LaRhCoAs2 (P4/nmm)

The starting structure is a guess, made by putting other elements into another crystal's structure, and relaxing or resizing it with learned potentials.

The geometry is from r2SCAN (our DFT code, 500 eV cutoff) under symmetry constraints. Single-point runs followed with MS0 (VASP). Values from PBEsol (our DFT code) and the machine-learned potential SevenNet-0 follow a separate relaxation.

Computing times, on virtual CPUs of a shared Intel Xeon server
Method | k-points | One run
r2SCAN (our DFT code) | 8×8×4 | 90 s on 2 CPUs
r2SCAN (VASP) | 8×8×4 | not given
PBEsol (our DFT code) | 8×8×4 | 1.9 min on 1 CPU
MS0 (VASP) | 8×8×4 | not given
r2SCAN (our DFT code, second run) | 8×8×4 | 1.8 min on 1 CPU
HISS (our DFT code) | 8×8×4 | 2 min on 8 CPUs
HSE06 (our DFT code) | 8×8×4 | 2.7 min on 8 CPUs
SevenNet-0 | n/a | under 1 s on 1 CPU
PBEsol+DMFT (w2dynamics) | 8×8×4 | not given
One run is the wall time to compute the 10-atom cell from scratch, at fixed geometry with those k-points, plus any analysis of its bands, orbitals and charges, which differs between methods. DMFT's k-points and times are for primitive cells, which can have fewer atoms, and one run covers its bands and all the iterations of its loop.

The properties listed below are for a state with no moment on Co. MS0 is the first meta-GGA “made simple”. The density of states is a broadened average over interpolated bands, and can be 20% or more from the value at the Fermi level itself. The k-mesh alone can make changes of about 3% in the density of states, so its trend here is hardly resolved.

Formation energy (eV/atom): r2SCAN gives −0.942, PBEsol gives −0.949, SevenNet-0 gives −0.913
Bulk modulus (GPa): PBEsol gives 151, SevenNet-0 gives 129
Density of states within 0.4 eV of E_F (states/eV per atom): r2SCAN gives 0.51, PBEsol gives 0.55, MS0 gives 0.44
Shear modulus (GPa): PBEsol gives 77, SevenNet-0 gives 33

The hybrid HISS in our DFT code disagrees on the density of states within 0.4 eV of E_F, giving 0.27 states/eV per atom. The hybrid HSE06 in our DFT code disagrees on the density of states within 0.4 eV of E_F, giving 0.30 states/eV per atom.

At 0 K, PBEsol finds no imaginary vibration at the zone centre.

The crystal is tetragonal (P4/nmm). Its primitive cell in extended XYZ format, in Å:
10
Lattice="4.2421 0 0 0 4.2421 0 0 0 9.6284" pbc="T T T"
Co 2.121 0 5.846
Co 0 2.121 3.783
As 0 0 4.814
As 2.121 2.121 4.814
As 2.121 0 8.204
As 0 2.121 1.425
Rh 0 0 0
Rh 2.121 2.121 0
La 2.121 0 2.495
La 0 2.121 7.133